Relaxed surfaces of Pd2AgAu3 (Amm2)

Miller indices refer to the conventional cell with roughly a = 9.5 Å, b = 8.5 Å, c = 4.9 Å. A slab's termination, or an adsorbate's site, needn't be the most stable one. Unless it was free, the lattice is the bulk crystal's, which may come from another functional.

A (100) slab (2 Ag, 6 Au and 4 Pd atoms), relaxed in RPBE with the first 6 atoms held:
12
Lattice="5.0026 0 0 -2.5013 4.3522 0 0 0 21.6508" pbc="T T F"
Au -0.819 1.438 5.946
Au 1.682 2.914 5.946
Pd 1.656 0 5.992
Pd 4.984 0 8.365
Ag 2.466 1.435 8.365
Ag -0.036 2.918 8.365
Pd 1.651 0 10.765
Au -0.825 1.435 10.753
Au 1.676 2.917 10.753
Pd 4.93 0 13.144
Au 2.418 1.44 13.213
Au -0.084 2.912 13.213

A (100) slab with OH added as an adsorbate (6 Ag, 18 Au, 1 H, 1 O and 12 Pd atoms), relaxed in RPBE with the first 18 atoms held:
38
Lattice="-7.5039 4.3522 0 -7.5039 -4.3522 0 0 0 21.6508" pbc="T T F"
Au -8.323 -2.914 5.946
Au -10.824 -1.438 5.946
Au -5.822 -1.438 5.946
Au -10.824 1.438 5.946
Au -5.822 1.438 5.946
Au -8.323 2.914 5.946
Pd -13.351 0 5.992
Pd -8.349 0 5.992
Pd -3.346 0 5.992
Ag -5.038 -2.918 8.365
Ag -7.54 -1.435 8.365
Ag -2.537 -1.435 8.365
Pd -10.024 0 8.365
Pd -5.022 0 8.365
Pd -0.019 0 8.365
Ag -7.54 1.435 8.365
Ag -2.537 1.435 8.365
Ag -5.038 2.918 8.365
Au -8.344 -2.913 10.747
Au -5.84 -1.433 10.739
Au -5.84 1.436 10.743
Au -8.343 2.914 10.748
Au -10.84 -1.422 10.778
Pd -13.374 0.001 10.76
Pd -8.389 0.001 10.788
Pd -3.361 0 10.769
Au -10.838 1.424 10.772
Au -5.111 -2.9 13.228
Au -7.577 -1.452 13.218
Au -2.596 -1.43 13.23
Pd -5.095 0 13.155
Pd -0.09 0.002 13.151
Au -2.595 1.429 13.227
Au -7.579 1.454 13.226
Au -5.112 2.903 13.231
Pd -10.103 0.007 13.283
O -10.034 -0.049 15.296
H -10.891 0.272 15.632

A (100) slab with OH added as an adsorbate (6 Ag, 18 Au, 1 H, 1 O and 12 Pd atoms), relaxed in RPBE with the first 18 atoms held:
38
Lattice="-7.5039 4.3522 0 -7.5039 -4.3522 0 0 0 21.6508" pbc="T T F"
Au -8.323 -2.914 5.946
Au -10.824 -1.438 5.946
Au -5.822 -1.438 5.946
Au -10.824 1.438 5.946
Au -5.822 1.438 5.946
Au -8.323 2.914 5.946
Pd -13.351 0 5.992
Pd -8.349 0 5.992
Pd -3.346 0 5.992
Ag -5.038 -2.918 8.365
Ag -7.54 -1.435 8.365
Ag -2.537 -1.435 8.365
Pd -10.024 0 8.365
Pd -5.022 0 8.365
Pd -0.019 0 8.365
Ag -7.54 1.435 8.365
Ag -2.537 1.435 8.365
Ag -5.038 2.918 8.365
Au -8.343 -2.924 10.736
Au -10.845 -1.442 10.742
Pd -8.373 0.009 10.749
Au -10.853 1.44 10.75
Au -8.321 2.914 10.726
Au -5.836 -1.439 10.77
Pd -13.342 0.026 10.833
Pd -3.376 -0.001 10.76
Au -5.83 1.416 10.8
Pd -10.136 -0.009 13.124
Pd -0.136 -0.023 13.137
Au -7.702 -1.447 13.169
Au -2.576 -1.448 13.165
Pd -5.132 0.008 13.233
Au -7.638 1.44 13.235
Au -2.638 1.437 13.229
Au -5.131 2.915 13.233
Au -5.162 -2.94 13.339
O -5.185 -1.28 15.007
H -4.3 -1.267 15.415

A (100) slab with OH added as an adsorbate (6 Ag, 18 Au, 1 H, 1 O and 12 Pd atoms), relaxed in RPBE with the first 18 atoms held:
38
Lattice="-7.5039 4.3522 0 -7.5039 -4.3522 0 0 0 21.6508" pbc="T T F"
Au -5.068 -2.913 5.918
Au -7.569 -1.439 5.918
Au -2.566 -1.439 5.918
Au -7.569 1.439 5.918
Au -2.566 1.439 5.918
Au -5.068 2.913 5.918
Pd -10.056 0 5.985
Pd -5.054 0 5.985
Pd -0.051 0 5.985
Au -8.318 -2.92 8.387
Au -10.819 -1.432 8.387
Au -5.817 -1.432 8.387
Pd -13.347 0 8.372
Pd -8.345 0 8.372
Pd -3.342 0 8.372
Au -10.819 1.432 8.387
Au -5.817 1.432 8.387
Au -8.318 2.92 8.387
Pd -7.509 -4.343 10.761
Ag -7.521 -1.425 10.789
Ag -2.523 -1.443 10.763
Pd -9.98 -0.006 10.802
Pd -5.011 0.012 10.775
Ag -12.513 1.427 10.757
Ag -7.515 1.436 10.806
Ag -2.516 1.446 10.769
Ag -5.029 2.891 10.809
Pd -13.339 0.032 13.139
Pd -3.322 0.02 13.126
Au -8.319 -2.882 13.196
Au -5.783 -1.463 13.154
Au -10.835 -1.433 13.186
Pd -8.383 0.037 13.242
Au -10.827 1.459 13.203
Au -8.337 2.976 13.161
Au -5.798 1.464 13.295
O -7.205 0.545 15.013
H -7.649 1.281 15.471

A (100) slab with O2H added as an adsorbate (6 Ag, 18 Au, 1 H, 2 O and 12 Pd atoms), relaxed in RPBE with the first 18 atoms held:
39
Lattice="-7.5039 4.3522 0 -7.5039 -4.3522 0 0 0 21.6508" pbc="T T F"
Au -8.323 -2.914 5.946
Au -10.824 -1.438 5.946
Au -5.822 -1.438 5.946
Au -10.824 1.438 5.946
Au -5.822 1.438 5.946
Au -8.323 2.914 5.946
Pd -13.351 0 5.992
Pd -8.349 0 5.992
Pd -3.346 0 5.992
Ag -5.038 -2.918 8.365
Ag -7.54 -1.435 8.365
Ag -2.537 -1.435 8.365
Pd -10.024 0 8.365
Pd -5.022 0 8.365
Pd -0.019 0 8.365
Ag -7.54 1.435 8.365
Ag -2.537 1.435 8.365
Ag -5.038 2.918 8.365
Au -8.348 -2.913 10.746
Au -5.845 -1.432 10.737
Au -5.845 1.436 10.742
Au -8.349 2.915 10.746
Au -10.845 -1.421 10.775
Pd -13.379 0 10.76
Pd -8.394 0.001 10.795
Pd -3.371 0 10.761
Au -10.843 1.42 10.783
Au -5.117 -2.896 13.22
Au -7.583 -1.448 13.226
Au -2.598 -1.423 13.222
Pd -5.095 0.003 13.157
Pd -0.094 0.004 13.157
Au -2.599 1.434 13.219
Au -7.582 1.459 13.228
Au -5.112 2.908 13.232
Pd -10.092 0.004 13.326
O -10.001 -0.216 15.361
O -10.322 0.96 16.103
H -11.261 0.802 16.335

A (100) slab with O2H added as an adsorbate (6 Ag, 18 Au, 1 H, 2 O and 12 Pd atoms), relaxed in RPBE with the first 18 atoms held:
39
Lattice="-7.5039 4.3522 0 -7.5039 -4.3522 0 0 0 21.6508" pbc="T T F"
Au -5.068 -2.913 5.918
Au -7.569 -1.439 5.918
Au -2.566 -1.439 5.918
Au -7.569 1.439 5.918
Au -2.566 1.439 5.918
Au -5.068 2.913 5.918
Pd -10.056 0 5.985
Pd -5.054 0 5.985
Pd -0.051 0 5.985
Au -8.318 -2.92 8.387
Au -10.819 -1.432 8.387
Au -5.817 -1.432 8.387
Pd -13.347 0 8.372
Pd -8.345 0 8.372
Pd -3.342 0 8.372
Au -10.819 1.432 8.387
Au -5.817 1.432 8.387
Au -8.318 2.92 8.387
Ag -12.521 -1.428 10.796
Ag -7.515 -1.445 10.771
Ag -2.511 -1.438 10.767
Pd -14.974 -0.001 10.8
Pd -10.001 -0.003 10.762
Pd -5.003 -0.003 10.763
Ag -12.523 1.423 10.8
Ag -7.516 1.442 10.771
Ag -2.512 1.436 10.77
Pd -8.33 -0.003 13.146
Pd -3.33 -0.005 13.15
Au -8.329 -2.906 13.194
Au -10.805 -1.444 13.202
Au -5.81 -1.429 13.191
Au -10.801 1.443 13.192
Au -5.809 1.424 13.188
Au -8.328 2.902 13.199
Pd -13.352 -0.006 13.317
O -13.266 -0.234 15.373
O -5.8 -3.355 16.102
H -12.362 1.116 16.344
